Relaxed surfaces of Ba3Zr2S7 (P42/mnm)

Miller indices refer to the conventional cell with roughly a = 7.1 Å, c = 25.4 Å. A slab's termination, or an adsorbate's site, needn't be the most stable one. Unless it was free, the lattice is the bulk crystal's, which may come from another functional.

A (210) slab (48 Ba, 112 S and 32 Zr atoms), relaxed in r2SCAN+rVV10 with the first 64 atoms held:
192
Lattice="15.8616 0 0 0 25.3726 0 0 0 28.4892" pbc="T T F"
S 1.186 0 11.997
Ba 8.684 4.601 11.984
Ba 8.684 20.771 11.984
S 8.593 12.686 12.259
S 11.103 2.424 12.658
S 3.172 2.818 12.658
S 11.103 10.262 12.658
S 3.172 10.595 12.658
S 3.172 14.777 12.658
S 11.103 15.111 12.658
S 3.172 22.555 12.658
S 11.103 22.948 12.658
S 13.613 12.686 13.058
S 5.158 0 13.32
Ba 13.522 4.601 13.333
Ba 13.522 20.771 13.333
Zr 5.546 2.531 13.45
Ba 5.433 8.085 13.412
Zr 13.484 10.155 13.446
Zr 13.484 15.218 13.446
Ba 5.433 17.287 13.412
Zr 5.546 22.841 13.45
Ba 13.468 0 13.494
Ba 5.594 12.686 13.466
S 5.862 5.027 13.555
S 5.862 20.345 13.555
S 13.379 7.659 13.762
S 13.379 17.714 13.762
S 7.931 2.091 14.245
S 0 2.424 14.245
S 7.931 9.868 14.245
S 0 10.262 14.245
S 0 15.111 14.245
S 7.931 15.504 14.245
S 0 22.948 14.245
S 7.931 23.281 14.245
S 2.483 7.659 14.728
S 2.483 17.714 14.728
S 10 5.027 14.934
S 10 20.345 14.934
Ba 2.393 0 14.995
Zr 10.316 2.531 15.04
Zr 2.377 10.155 15.044
Ba 10.268 12.686 15.024
Zr 2.377 15.218 15.044
Zr 10.316 22.841 15.04
Ba 10.428 8.085 15.077
Ba 10.428 17.287 15.077
S 10.703 0 15.169
Ba 2.34 4.601 15.156
Ba 2.34 20.771 15.156
S 2.248 12.686 15.431
S 4.758 2.424 15.831
S 12.689 2.818 15.831
S 4.758 10.262 15.831
S 12.689 10.595 15.831
S 12.689 14.777 15.831
S 4.758 15.111 15.831
S 12.689 22.555 15.831
S 4.758 22.948 15.831
S 7.269 12.686 16.23
S 14.675 0 16.493
Ba 7.177 4.601 16.505
Ba 7.177 20.771 16.505
S 5.299 10.104 7.927
S 13.209 2.52 7.959
S 14.16 8.283 8.046
S 14.04 16.979 7.976
S 13.126 22.89 7.954
S 4.686 22.957 8.084
S 6.934 0.196 8.256
S 6.33 4.685 8.313
S 14.201 12.665 8.351
Zr 15.065 10.317 8.822
Zr 15.031 15.023 8.804
Zr 6.935 22.874 8.832
Zr 7.267 2.491 8.853
Ba 14.935 4.773 9.016
Ba 6.912 7.798 9.028
Ba 14.838 20.673 9.026
S 6.967 20.411 9.137
Ba 14.875 25.332 9.071
Ba 7.211 12.51 9.228
Ba 7.148 17.456 9.193
S 1.506 15.302 9.349
S 1.614 2.499 9.355
S 1.524 10.217 9.358
S 9.464 15.003 9.437
S 1.375 22.859 9.353
S 9.452 22.968 9.401
S 9.53 2.801 9.463
S 9.541 10.385 9.477
S 4.03 12.783 9.745
Zr 4.046 10.184 9.938
Zr 12.022 2.537 10.018
Zr 11.845 22.848 9.973
Ba 3.949 20.811 10.177
S 11.882 0.041 10.306
Ba 3.893 4.605 10.306
Ba 3.914 25.198 10.272
Ba 11.809 8.087 10.355
Zr 3.823 15.122 10.396
Ba 11.782 17.286 10.364
S 4.092 17.616 10.355
S 12.205 5.077 10.499
S 4.028 7.701 10.506
S 12.088 20.324 10.48
Ba 11.602 12.687 10.576
S 6.24 2.366 11.028
S 14.255 10.015 11.043
S 6.288 15.05 10.974
S 14.231 15.334 11.017
S 14.294 2.292 11.239
S 6.266 10.312 11.232
S 6.431 23.235 11.166
S 14.208 23.111 11.271
S 8.756 7.583 11.578
Zr 0.845 2.53 11.699
S 0.647 5.127 11.75
S 8.802 17.743 11.706
Zr 0.765 22.834 11.704
Zr 8.685 10.084 11.845
S 0.567 20.252 11.779
Ba 9.064 25.337 11.75
Ba 1.056 8.175 11.95
Zr 8.722 15.213 11.874
Ba 0.869 17.264 12.025
Ba 0.802 12.615 12.196
Ba 7.265 0.015 16.561
Zr 15.046 2.573 16.611
S 15.348 5.084 16.594
S 15.272 20.28 16.61
Zr 14.988 22.803 16.599
Ba 14.991 8.121 16.727
Zr 7.094 10.196 16.719
Zr 7.127 15.268 16.733
S 6.958 7.61 16.763
Ba 14.807 17.191 16.77
S 6.981 17.815 16.846
Ba 15.027 12.762 16.948
S 9.571 15.123 17.2
S 1.524 10.088 17.347
S 1.506 15.341 17.33
S 1.662 2.194 17.412
S 9.476 2.168 17.395
S 9.556 10.245 17.432
S 1.571 23.125 17.402
S 9.668 23.102 17.516
S 11.754 17.721 17.957
S 11.704 7.695 18.079
Zr 12.058 10.229 18.114
Zr 3.979 22.973 18.11
Ba 11.923 0.191 18.169
Zr 4.152 2.363 18.167
Ba 11.89 20.751 18.182
Ba 11.815 4.577 18.281
Ba 3.962 8.147 18.255
Ba 3.939 17.22 18.293
S 3.824 4.786 18.405
S 3.674 20.547 18.383
S 11.697 12.613 18.549
Ba 3.854 12.696 18.486
Zr 11.851 15.198 18.578
S 6.357 22.894 18.909
S 6.407 2.114 18.986
S 14.442 2.524 19.06
S 14.224 10.154 19.135
S 6.533 10.342 19.106
S 6.471 15.063 19.076
S 14.23 15.148 19.142
S 14.266 22.871 19.082
S 3.632 25.289 19.073
Ba 8.686 12.857 19.242
Ba 0.433 25.368 19.197
Ba 0.833 4.701 19.326
Ba 8.69 7.905 19.25
Ba 0.705 20.643 19.348
Ba 8.882 17.475 19.413
S 8.731 4.887 19.465
S 0.821 7.635 19.528
S 0.778 12.674 19.641
S 0.764 17.733 19.581
Zr 8.957 2.458 19.736
Zr 0.997 10.13 19.703
Zr 0.942 15.256 19.692
Zr 8.62 22.945 19.663
S 9.395 20.704 20.153
S 11.204 2.443 20.439
S 9.029 25.176 20.427
S 3.219 10.194 20.488
S 3.171 15.158 20.483
S 10.538 15.247 20.565

A (311) slab (60 Ba, 140 S and 40 Zr atoms), relaxed in r2SCAN+rVV10 with the first 96 atoms held:
240
Lattice="22.4316 0 0 -6.7295 25.4715 0 0 0 27.0519" pbc="T T F"
S 7.997 8.196 11.443
S 0.371 0.51 11.476
S 13.459 10.423 11.54
Zr 7.848 10.709 11.52
Zr 19.07 10.708 11.509
S 2.243 11.147 11.476
Zr 4.481 23.444 11.512
Zr 15.708 23.444 11.517
S -1.122 23.55 11.505
S 10.094 23.55 11.505
S 15.41 20.945 11.589
S 7.666 13.262 11.661
Ba 19.123 5.166 11.892
Ba 4.375 17.907 11.948
S 4.779 20.97 11.88
S 18.921 8.247 12.026
Ba 7.795 5.186 12.115
Ba 15.814 17.917 12.059
S 13.459 2.676 12.225
S 2.243 3.399 12.161
S -1.122 15.743 12.195
S 10.094 15.743 12.195
Ba 7.871 0.589 12.369
Ba 19.047 0.596 12.449
Ba 4.526 13.33 12.429
Ba 15.662 13.327 12.389
S -1.122 10.913 12.622
S 10.094 10.913 12.622
S 6.729 23.981 12.593
Ba 12.393 21.471 12.703
S -4.486 23.257 12.657
Ba 4.375 8.74 12.758
S 1.268 18.409 12.792
S 15.41 5.686 12.938
Ba 15.814 8.75 12.87
Ba 1.066 21.491 12.925
S 4.779 5.712 13.229
S 12.523 13.395 13.157
S 4.115 0.675 13.341
S 10.094 3.106 13.312
S 21.31 3.106 13.312
Zr 4.481 3.213 13.3
Zr 15.708 3.213 13.306
S 17.945 15.51 13.342
Zr 1.119 15.949 13.309
Zr 12.34 15.948 13.298
S 6.729 16.234 13.278
S 12.191 18.461 13.375
S 16.073 0.708 13.711
S 1.268 8.394 13.677
Zr 12.34 10.905 13.743
S 17.945 11.344 13.71
Zr -2.249 23.641 13.746
S 3.365 23.748 13.739
S 14.581 23.748 13.739
S 6.729 10.62 13.774
Zr 1.119 10.906 13.754
S 8.68 21.142 13.823
Zr 8.978 23.642 13.752
S 0.936 13.46 13.895
Ba 12.393 5.364 14.127
S -1.951 21.168 14.114
Ba -2.355 18.104 14.182
Ba 1.066 5.383 14.349
S 12.191 8.445 14.26
Ba 9.084 18.114 14.294
S 17.945 3.597 14.395
S 3.365 15.941 14.43
S 14.581 15.941 14.43
S 6.729 2.873 14.459
Ba 1.142 0.787 14.603
Ba 8.933 13.524 14.623
Ba 12.317 0.794 14.683
Ba -2.203 13.528 14.663
S 0 24.179 14.827
S 3.365 11.111 14.857
S 14.581 11.111 14.857
Ba 5.664 21.669 14.937
S 11.216 23.455 14.891
Ba -2.355 8.938 14.993
S 16.97 18.607 15.026
Ba 9.084 8.948 15.104
S 8.68 5.884 15.172
Ba -5.664 21.688 15.16
S 5.793 13.592 15.391
S 3.365 3.304 15.547
S 14.581 3.304 15.547
Zr 8.978 3.411 15.54
Zr 20.183 3.41 15.535
S 20.481 5.91 15.463
Zr 5.611 16.146 15.532
Zr 16.821 16.147 15.543
S 0 16.432 15.512
S 19.818 0.873 15.576
S 11.216 15.708 15.576
S 5.462 18.658 15.609
S 13.798 17.698 8.011
S 18.283 0.363 8.072
S 3.68 13.109 8.14
S 5.983 5.033 8.188
S 1.057 10.616 8.169
S 8.884 23.409 8.227
S 12.231 10.502 8.275
S -2.344 23.357 8.254
Ba 21.583 0.295 8.538
S 17.709 4.982 8.638
Ba 6.901 13.062 8.597
S 6.731 0.468 8.669
S 2.91 17.717 8.682
Ba 14.434 20.936 8.747
S 12.685 2.853 8.838
Ba 6.547 8.221 8.808
S 1.341 2.628 8.851
Ba 17.878 8.244 8.92
S 9.171 15.218 8.912
S -1.838 15.579 8.852
Zr 18.051 2.629 9.049
Zr 6.834 2.878 8.992
S 14.283 13.216 8.984
Zr 14.627 15.634 9.001
Ba 3.239 20.974 8.969
Zr 3.412 15.389 9.085
S 14.83 8.078 9.179
S 8.795 10.695 9.182
S -5.798 23.222 9.171
S -2.256 10.201 9.336
Zr 14.356 10.504 9.312
Zr 3.099 10.722 9.267
S 0.081 20.881 9.331
S 5.495 23.055 9.264
Zr -0.215 23.367 9.277
Zr 10.968 23.437 9.254
S 11.445 20.972 9.407
S 3.467 8.216 9.56
S 8.96 3.356 9.836
Ba 3.276 5.073 9.768
S 16.814 15.959 9.78
Ba 11.092 17.806 9.772
Ba 13.953 0.233 9.919
Ba 14.494 5.056 9.943
Ba -0.496 12.925 9.981
S 5.576 15.571 10.025
Ba -0.135 17.836 9.979
S 20.18 2.617 10.11
Ba 3.335 0.251 10.238
Ba 11.17 12.943 10.209
S 5.534 10.828 10.307
S 16.743 10.771 10.349
S 13.396 23.745 10.326
Ba -3.298 21.324 10.424
S 2.142 23.396 10.429
Ba 11.116 8.574 10.478
Ba 0.09 8.664 10.596
Ba 7.798 21.44 10.605
Zr 11.34 3.017 10.829
Zr -3.247 15.709 10.799
S 8.083 18.329 10.777
Zr 0.147 3.137 10.942
S -0.166 5.581 10.866
S 16.643 2.472 10.951
S 5.493 2.874 10.993
S 2.091 15.062 11.031
Zr 7.985 15.895 10.963
S 13.402 16.02 11.028
S 11.005 0.544 11.138
S 11.541 5.576 11.111
S -3.339 13.239 11.071
S -3.298 18.308 11.135
S 9.184 0.839 15.914
S 16.757 8.546 15.917
S 1.918 21.279 15.941
S 0.057 10.834 16.024
S 11.368 11.793 16.021
S 16.798 13.615 15.981
Zr 5.474 10.959 16.089
Zr 13.312 23.717 16.11
S 7.966 23.98 16.059
S -3.184 24.382 16.101
S 13.625 21.273 16.186
Zr 2.119 23.837 16.223
S 5.376 8.525 16.275
Zr 16.706 11.146 16.253
Ba 5.661 5.414 16.447
Ba 13.369 18.191 16.456
S 11.317 3.458 16.623
Ba 16.757 5.53 16.628
Ba 2.343 18.28 16.574
S 0.063 3.109 16.726
S 7.925 16.027 16.745
S -3.284 16.083 16.703
Ba 16.854 1.132 16.814
Ba 2.289 13.912 16.843
S 15.711 24.237 16.942
S 7.883 11.283 17.027
Ba 6.236 1.15 17.133
Ba 13.594 9.018 17.073
Ba 13.955 13.93 17.071
Ba -1.036 21.798 17.109
S 4.499 23.498 17.216
Ba 2.367 9.048 17.28
S 19.076 10.896 17.272
Ba 10.183 21.782 17.284
S 9.992 18.639 17.491
S 2.014 5.883 17.645
S 13.378 5.974 17.721
Zr -0.897 16.35 17.74
S 15.715 16.653 17.716
Zr 2.491 3.418 17.798
Zr 13.674 3.488 17.775
S 7.964 3.8 17.788
Zr 10.36 16.133 17.785
S 19.257 3.633 17.881
S 4.664 16.159 17.87
S -1.371 18.777 17.873
Zr 10.047 11.466 17.967
Zr -4.592 24.226 18.003
Ba 10.22 5.88 18.083
Zr -1.168 11.22 18.051
S 4.288 11.637 18.14
S -0.824 13.638 18.068
Ba -4.42 18.611 18.132
Zr 6.625 23.977 18.06
S 15.297 11.276 18.2
Ba 6.912 18.633 18.244
S 0.774 24.001 18.214
S 12.118 24.226 18.201
Ba -0.975 5.918 18.305
S 13.457 0.915 18.383
S 10.549 9.137 18.37
S -4.25 21.872 18.414
Ba 21.037 1.088 18.514
Ba 6.558 13.792 18.455
S 4.575 3.446 18.825
S 15.803 3.498 18.798
S 1.228 16.352 18.777
S 9.779 13.745 18.912
S 12.402 16.238 18.883
S 7.476 21.821 18.864
S 1.906 1.02 18.98
S -0.339 9.157 19.041

A (210) slab (48 Ba, 112 S and 32 Zr atoms), relaxed in r2SCAN+rVV10 with the first 73 atoms held:
192
Lattice="15.8616 0 0 0 25.3726 0 0 0 29.2399" pbc="T T F"
S 12 7.659 12.306
S 12 17.714 12.306
S 3.655 5.027 12.513
S 3.655 20.345 12.513
Ba 11.91 0 12.574
Zr 3.971 2.531 12.618
Zr 11.894 10.155 12.622
Ba 3.923 12.686 12.602
Zr 11.894 15.218 12.622
Zr 3.971 22.841 12.618
S 4.359 0 12.747
Ba 11.857 4.601 12.734
Ba 4.084 8.085 12.656
Ba 4.084 17.287 12.656
Ba 11.857 20.771 12.734
S 11.765 12.686 13.009
S 14.275 2.424 13.409
S 6.345 2.818 13.409
S 14.275 10.262 13.409
S 6.345 10.595 13.409
S 6.345 14.777 13.409
S 14.275 15.111 13.409
S 6.345 22.555 13.409
S 14.275 22.948 13.409
S 0.924 12.686 13.809
S 8.33 0 14.071
Ba 0.833 4.601 14.084
Ba 0.833 20.771 14.084
Ba 0.779 0 14.245
Zr 8.718 2.531 14.2
Ba 8.605 8.085 14.163
Zr 0.795 10.155 14.196
Ba 8.766 12.686 14.216
Zr 0.795 15.218 14.196
Ba 8.605 17.287 14.163
Zr 8.718 22.841 14.2
S 9.034 5.027 14.306
S 9.034 20.345 14.306
S 0.69 7.659 14.512
S 0.69 17.714 14.512
S 11.103 2.091 14.995
S 3.172 2.424 14.995
S 11.103 9.868 14.995
S 3.172 10.262 14.995
S 3.172 15.111 14.995
S 11.103 15.504 14.995
S 3.172 22.948 14.995
S 11.103 23.281 14.995
S 5.655 7.659 15.478
S 5.655 17.714 15.478
Ba 5.566 0 15.746
S 13.172 5.027 15.685
S 13.172 20.345 15.685
Zr 13.488 2.531 15.79
Ba 13.601 8.085 15.828
Zr 5.55 10.155 15.794
Ba 13.44 12.686 15.774
Zr 5.55 15.218 15.794
Ba 13.601 17.287 15.828
Zr 13.488 22.841 15.79
S 13.876 0 15.919
Ba 5.512 4.601 15.907
Ba 5.512 20.771 15.907
S 5.42 12.686 16.182
S 7.931 2.424 16.581
S 0 2.818 16.581
S 7.931 10.262 16.581
S 0 10.595 16.581
S 0 14.777 16.581
S 7.931 15.111 16.581
S 0 22.555 16.581
S 7.931 22.948 16.581
S 10.441 12.686 16.981
Ba 13.768 0.065 8.372
S 1.296 16.911 8.643
S 10.531 0.209 8.679
S 0.286 2.267 8.7
S 8.425 10.107 8.72
S 0.262 23.19 8.691
S 1.526 8.169 8.823
S 7.895 23.146 8.765
S 9.502 4.657 9.027
S 1.55 12.629 9.075
Zr 10.444 2.491 9.546
Zr 2.365 10.256 9.547
Zr 2.327 15.001 9.512
Zr 10.103 22.871 9.537
Ba 2.241 4.582 9.723
Ba 10.084 7.864 9.831
S 10.105 20.435 9.787
Ba 2.175 20.926 9.757
Ba 10.287 17.425 9.892
Ba 2.367 25.365 9.906
Ba 10.364 12.495 9.977
S 12.657 22.978 10.016
S 4.733 2.482 10.145
S 12.73 2.847 10.057
S 4.666 10.209 10.133
S 4.668 15.273 10.075
S 12.721 10.419 10.21
S 12.625 14.958 10.168
S 4.589 22.911 10.153
S 7.153 12.778 10.512
Zr 7.196 10.167 10.769
Zr 15.169 2.57 10.944
Ba 7.091 20.871 10.863
Zr 15.021 22.836 10.885
Ba 7.039 4.572 11.037
Ba 14.962 8.112 11.103
Ba 14.968 17.244 11.08
S 7.225 17.639 11.073
S 15.273 20.343 11.142
Ba 6.958 25.194 11.097
S 14.802 0.058 11.169
S 15.389 5.066 11.202
Zr 7 15.117 11.156
S 7.155 7.664 11.257
Ba 14.782 12.688 11.321
S 9.426 2.223 11.701
S 9.455 15.06 11.7
S 1.55 15.313 11.735
S 1.514 10.05 11.755
S 1.575 2.216 11.95
S 9.58 23.246 11.856
S 9.444 10.297 11.984
S 1.513 23.174 11.963
S 1.965 0.009 17.215
Ba 10.343 20.791 17.179
S 2.705 5.048 17.279
S 2.61 20.329 17.314
Ba 10.358 4.55 17.44
Zr 2.373 2.498 17.545
S 10.152 7.608 17.523
Ba 2.31 8.076 17.502
Zr 10.263 10.188 17.494
Zr 10.295 15.272 17.51
Ba 2.133 17.239 17.534
S 10.193 17.816 17.553
Zr 2.29 22.892 17.559
Ba 10.248 -0.002 17.708
Ba 2.362 12.763 17.672
S 12.743 15.111 17.935
S 12.597 2.167 18.128
S 4.683 10.076 18.088
S 4.669 15.358 18.071
S 12.731 10.251 18.173
S 12.67 22.994 18.22
S 4.814 2.139 18.254
S 4.724 23.208 18.259
S 14.919 17.703 18.682
S 14.888 7.697 18.807
Zr 7.114 22.883 18.828
Zr 7.259 2.452 18.88
Zr 15.236 10.226 18.867
S 6.702 20.414 18.936
Ba 15.011 20.734 18.886
Ba 15.2 0.19 18.958
Ba 14.975 4.56 19.047
S 6.903 4.909 18.985
Ba 7.114 8.139 18.993
Ba 7.089 17.24 19.03
Ba 7.003 12.697 19.229
S 14.861 12.612 19.294
Zr 15.023 15.193 19.322
S 7.342 25.277 19.299
S 9.503 2.468 19.836
S 1.58 2.704 19.803
S 9.658 15.094 19.841
S 9.421 22.347 19.825
S 1.37 22.743 19.813
S 1.532 10.163 19.884
S 9.711 10.357 19.867
S 1.537 15.142 19.871
Ba 11.887 7.925 20.018
Ba 11.862 12.864 20
Ba 3.978 4.683 20.099
Ba 3.835 20.675 20.119
S 12.002 4.931 20.233
Ba 12.067 17.506 20.167
S 3.97 7.642 20.299
S 3.903 17.732 20.349
S 3.947 12.676 20.373
Zr 4.106 15.269 20.441
Zr 11.685 22.827 20.411
Zr 12.087 2.468 20.477
Zr 4.167 10.13 20.454
S 11.779 25.191 20.904
S 12.699 20.729 21.02
S 14.294 2.312 21.239
S 6.392 10.201 21.223
S 6.341 15.157 21.213
S 13.701 15.258 21.304

A (312) slab (60 Ba, 140 S and 40 Zr atoms), relaxed in r2SCAN+rVV10 with the first 104 atoms held:
240
Lattice="22.4316 0 0 8.9727 25.7662 0 0 0 29.4401" pbc="T T F"
S 4.115 1.335 12.329
Ba 16.768 22.426 12.318
Ba 8.933 14.247 12.491
Ba 20.228 14.254 12.531
S 16.97 19.345 12.452
S 12.191 9.155 12.57
S 16.073 1.399 12.694
Ba 12.393 6.074 12.704
Ba 23.497 6.113 12.924
S 14.581 11.863 12.933
S 25.796 11.863 12.933
Zr 13.453 24.64 12.949
S 19.067 24.746 12.933
S 30.283 24.746 12.933
S 27.893 19.447 13.028
Zr 24.68 24.641 12.955
S 17.945 4.337 13.125
S 22.432 17.22 13.125
Zr 16.821 16.939 13.18
Zr 28.042 16.937 13.169
S 24.382 22.157 13.243
S 6.729 3.621 13.251
Ba 20.077 9.71 13.257
S 5.793 14.381 13.25
S 11.216 16.505 13.251
Ba 9.084 9.729 13.367
S 13.751 22.208 13.53
Ba 1.142 1.555 13.576
Ba 12.317 1.569 13.655
S 8.68 6.683 13.701
Ba 13.347 19.162 13.864
S 20.481 6.734 13.989
S 11.216 12.386 13.98
S 16.638 14.51 13.981
Ba 24.786 19.181 13.974
S 15.702 25.269 13.98
S 22.432 11.671 14.106
Zr 5.611 11.952 14.051
Zr 16.821 11.954 14.062
S 26.918 24.554 14.106
S 16.97 9.444 14.203
S 3.365 4.145 14.298
S 14.581 4.145 14.298
Zr 20.183 4.25 14.277
Zr 8.978 4.251 14.282
S 7.851 17.028 14.298
S 19.067 17.028 14.298
Ba 21.366 22.778 14.307
S 19.818 1.725 14.537
Ba 10.038 22.817 14.527
Ba 13.499 14.644 14.74
Ba 24.635 14.637 14.7
S 10.24 19.736 14.661
S 5.462 9.546 14.779
S 9.344 1.79 14.903
Ba 5.664 6.464 14.913
Ba 16.768 6.503 15.133
S 7.851 12.253 15.142
S 19.067 12.253 15.142
S 12.337 25.136 15.142
S 23.553 25.136 15.142
S 21.164 19.838 15.237
Zr 17.951 25.032 15.163
Zr 29.156 25.031 15.158
S 11.216 4.728 15.334
S 15.702 17.611 15.334
Zr 10.091 17.33 15.389
Zr 21.313 17.328 15.378
S 22.432 4.012 15.46
Ba 13.347 10.1 15.466
S 21.495 14.771 15.459
S 26.918 16.895 15.46
S 17.653 22.548 15.451
Ba 24.786 10.12 15.576
S 29.454 22.599 15.739
Ba 16.844 1.946 15.785
Ba 5.588 1.96 15.864
S 24.382 7.073 15.91
Ba 29.049 19.552 16.073
S 13.751 7.124 16.198
S 4.486 12.777 16.189
S 9.909 14.901 16.19
Ba 18.057 19.572 16.183
S 8.973 25.66 16.189
S 15.702 12.061 16.315
Zr 10.091 12.344 16.271
Zr 21.313 12.342 16.26
S 20.188 24.944 16.315
S 10.24 9.834 16.412
S 7.851 4.535 16.507
S 19.067 4.535 16.507
Zr 2.249 4.641 16.491
Zr 13.453 4.64 16.485
S 12.337 17.419 16.507
S 23.553 17.419 16.507
Ba 14.636 23.169 16.516
S 13.088 2.116 16.746
Ba 25.741 23.208 16.736
Ba 6.769 15.035 16.949
Ba 17.905 15.028 16.909
S 25.943 20.126 16.87
S 21.164 9.936 16.988
S 2.614 2.18 17.112
Ba 21.366 6.855 17.122
S 7.975 18.255 7.831
Ba 8.249 21.359 8.292
S 10.398 23.616 8.565
S 5.575 10.799 8.657
S 7.471 13.727 8.985
Zr 7.98 16.175 8.995
S 22.035 5.679 9.117
Ba 22.75 8.761 9.295
S 10.916 5.589 9.396
Ba 11.195 8.766 9.524
S 29.184 23.753 9.525
Ba 3.217 0.624 9.604
S 10.853 0.991 9.579
S 13.577 10.753 9.634
S 24.728 11.148 9.624
Zr 7.64 11.147 9.685
S 22.371 1.048 9.767
S 17.834 23.939 9.784
S 5.922 3.201 9.868
S 22.847 18.513 9.898
Zr 22.516 3.551 10.049
S 10.133 16.081 9.966
Zr 11.383 3.3 10.104
S 8.218 8.738 10.065
Ba 26.949 13.444 10.394
Ba 23.467 22.106 10.397
Ba 12.214 22.018 10.518
Zr 8.933 24.251 10.458
S 10.095 11.614 10.609
S 14.383 24.294 10.635
S 2.337 3.761 10.691
Ba 7.817 5.695 10.743
S 21.228 10.98 10.667
Zr 19.938 24.333 10.733
S 12.743 14.067 10.845
S 12.123 18.961 10.808
S 25.857 24.142 10.836
Ba 15.872 13.98 10.879
S 6.697 16.756 10.902
S 13.563 3.226 11.013
S 18.144 16.117 11.141
Zr 12.311 16.54 11.131
Zr 23.561 16.6 11.121
Ba 4.426 9.324 11.232
S 23.178 14.167 11.181
S 20.51 21.91 11.164
Ba 7.704 0.943 11.279
S 8.983 21.704 11.272
Ba 15.633 9.361 11.42
Zr 12.398 11.683 11.543
Ba 19.041 0.769 11.617
S 15.346 6.286 11.638
Zr 23.388 11.482 11.638
Ba 19.954 18.8 11.684
S 4.812 6.314 11.801
S 17.875 11.81 11.775
Ba 9.073 18.727 11.82
S 22.386 24.821 11.753
Zr 4.652 3.809 11.859
S 6.787 11.43 11.923
S 25.794 16.668 11.92
S 11.049 24.49 11.978
S 10.029 3.495 12.064
S 21.374 3.583 12.132
S 14.569 16.657 12.063
Zr 15.711 3.937 12.239
S 23.775 8.975 12.185
Ba 28.198 22.408 12.224
Ba 9.936 6.873 17.216
Zr 22.422 25.345 17.202
S 14.359 20.306 17.256
S 16.76 25.699 17.308
S 19.132 0.02 17.376
S 23.565 12.624 17.377
S 4.653 4.791 17.462
S 12.34 12.613 17.52
S 8.915 17.851 17.517
Ba 6.629 10.554 17.62
S 10.89 22.967 17.639
Zr 11.051 25.472 17.581
S 15.748 4.46 17.687
S 20.259 17.471 17.665
Ba 10.12 2.746 17.823
Ba 18.18 10.481 17.756
Zr 14.746 17.8 17.802
S 22.787 22.995 17.802
Zr 25.736 17.599 17.897
Ba 22.501 19.921 18.02
Ba 21.457 2.572 18.161
S 6.719 7.577 18.168
Ba 11.276 19.958 18.208
S 17.623 7.371 18.276
Zr 14.573 12.681 18.319
Zr 25.823 12.742 18.309
S 19.99 13.164 18.299
S 14.956 15.114 18.259
S 15.598 0.289 18.427
S 9.005 12.526 18.538
S 12.277 5.139 18.604
S 26.01 10.32 18.632
S 25.391 15.214 18.595
Ba 22.262 15.301 18.561
Zr 18.195 4.948 18.707
Ba 30.317 23.586 18.697
S 13.365 25.52 18.749
S 23.751 4.988 18.805
S 28.039 17.667 18.831
S 16.906 18.301 18.774
Ba 3.488 7.264 18.922
Zr 6.769 5.03 18.982
Ba 14.666 7.175 19.043
Ba 11.185 15.837 19.046
Zr 17.778 0.215 19.336
S 7.485 20.543 19.375
Zr 15.618 25.731 19.391
S 15.286 10.768 19.542
S 5.569 13.2 19.474
S 0.808 0.314 19.572
S 6.79 2.467 19.673
S 20.299 5.342 19.656
Ba 3.512 2.891 19.836
Zr 8.062 18.134 19.755
S 13.406 18.133 19.817
S 24.557 18.528 19.806
S 18.309 2.524 19.861
S 8.95 5.528 19.915
Ba 26.938 20.515 19.916
S 27.217 23.692 20.044
Ba 15.384 20.521 20.145
S 16.099 23.602 20.323
Zr 7.723 13.107 20.445
S 8.231 15.554 20.455
S 10.127 18.483 20.783
S 5.304 5.665 20.875
Ba 7.453 7.923 21.148
S 7.727 11.027 21.609
